Relaxed crystal structures

ZrNbGe (Pnma), relaxed in r2SCAN:
{"group": "Pnma", "cell": {"a": 7.061, "b": 3.669, "c": 8.615}, "sites": [["Zr", "4c", 0.05, 0.25, 0.1652], ["Nb", "4c", 0.1287, 0.25, 0.5575], ["Ge", "4c", 0.248, 0.25, 0.8585]]}

RhPtGe (Pnma), relaxed in r2SCAN:
{"group": "Pnma", "cell": {"a": 5.652, "b": 4.039, "c": 7.662}, "sites": [["Pt", "4c", 0.0327, 0.25, 0.1912], ["Rh", "4c", 0.1573, 0.25, 0.5732], ["Ge", "4c", 0.2303, 0.25, 0.8922]]}

Pt2Ge (Fm-3m), relaxed in r2SCAN:
{"group": "Fm-3m", "cell": {"a": 5.832}, "sites": [["Ge", "4a", 0, 0, 0], ["Pt", "8c", 0.25, 0.25, 0.25]]}

Pt2Ge (Pnma), relaxed in r2SCAN:
{"group": "Pnma", "cell": {"a": 6.659, "b": 3.549, "c": 7.941}, "sites": [["Pt", "4c", 0.0408, 0.25, 0.1461], ["Pt", "4c", 0.1158, 0.25, 0.6019], ["Ge", "4c", 0.2473, 0.25, 0.8867]]}

RhPtGe (Pnma), relaxed in r2SCAN:
{"group": "Pnma", "cell": {"a": 8.153, "b": 4.068, "c": 5.742}, "sites": [["Pt", "4c", 0.3789, 0.25, -0.0106], ["Rh", "4c", 0.3701, 0.25, 0.4891], ["Ge", "4c", 0.1246, 0.25, 0.232]]}

IrPtGe (Pnma), relaxed in r2SCAN:
{"group": "Pnma", "cell": {"a": 8.148, "b": 4.087, "c": 5.767}, "sites": [["Pt", "4c", 0.3786, 0.25, -0.0086], ["Ir", "4c", 0.3709, 0.25, 0.4915], ["Ge", "4c", 0.1249, 0.25, 0.2347]]}

PdPtGe (Pnma), relaxed in r2SCAN:
{"group": "Pnma", "cell": {"a": 8, "b": 3.997, "c": 6.195}, "sites": [["Pt", "4c", 0.3744, 0.25, 0.0002], ["Pd", "4c", 0.3764, 0.25, 0.5006], ["Ge", "4c", 0.1265, 0.25, 0.2521]]}

NiPtGe (Pnma), relaxed in r2SCAN:
{"group": "Pnma", "cell": {"a": 6.462, "b": 3.56, "c": 7.067}, "sites": [["Pt", "4c", 0.0483, 0.25, 0.1633], ["Ni", "4c", 0.124, 0.25, 0.5681], ["Ge", "4c", 0.2617, 0.25, 0.8681]]}

NiPtGe (P-62m), relaxed in r2SCAN:
{"group": "P-62m", "cell": {"a": 6.364, "c": 3.472}, "sites": [["Pt", "3g", 0.6093, 0, 0.5], ["Ni", "3f", 0.2629, 0, 0], ["Ge", "2c", "1/3", "2/3", 0], ["Ge", "1b", 0, 0, 0.5]]}

NiPtGe (P4/nmm), relaxed in r2SCAN:
{"group": "P4/nmm", "origin": 2, "cell": {"a": 4.034, "c": 5.468}, "sites": [["Ni", "2a", 0.75, 0.25, 0], ["Pt", "2b", 0.75, 0.25, 0.5], ["Ge", "2c", 0.25, 0.25, 0.2215]]}
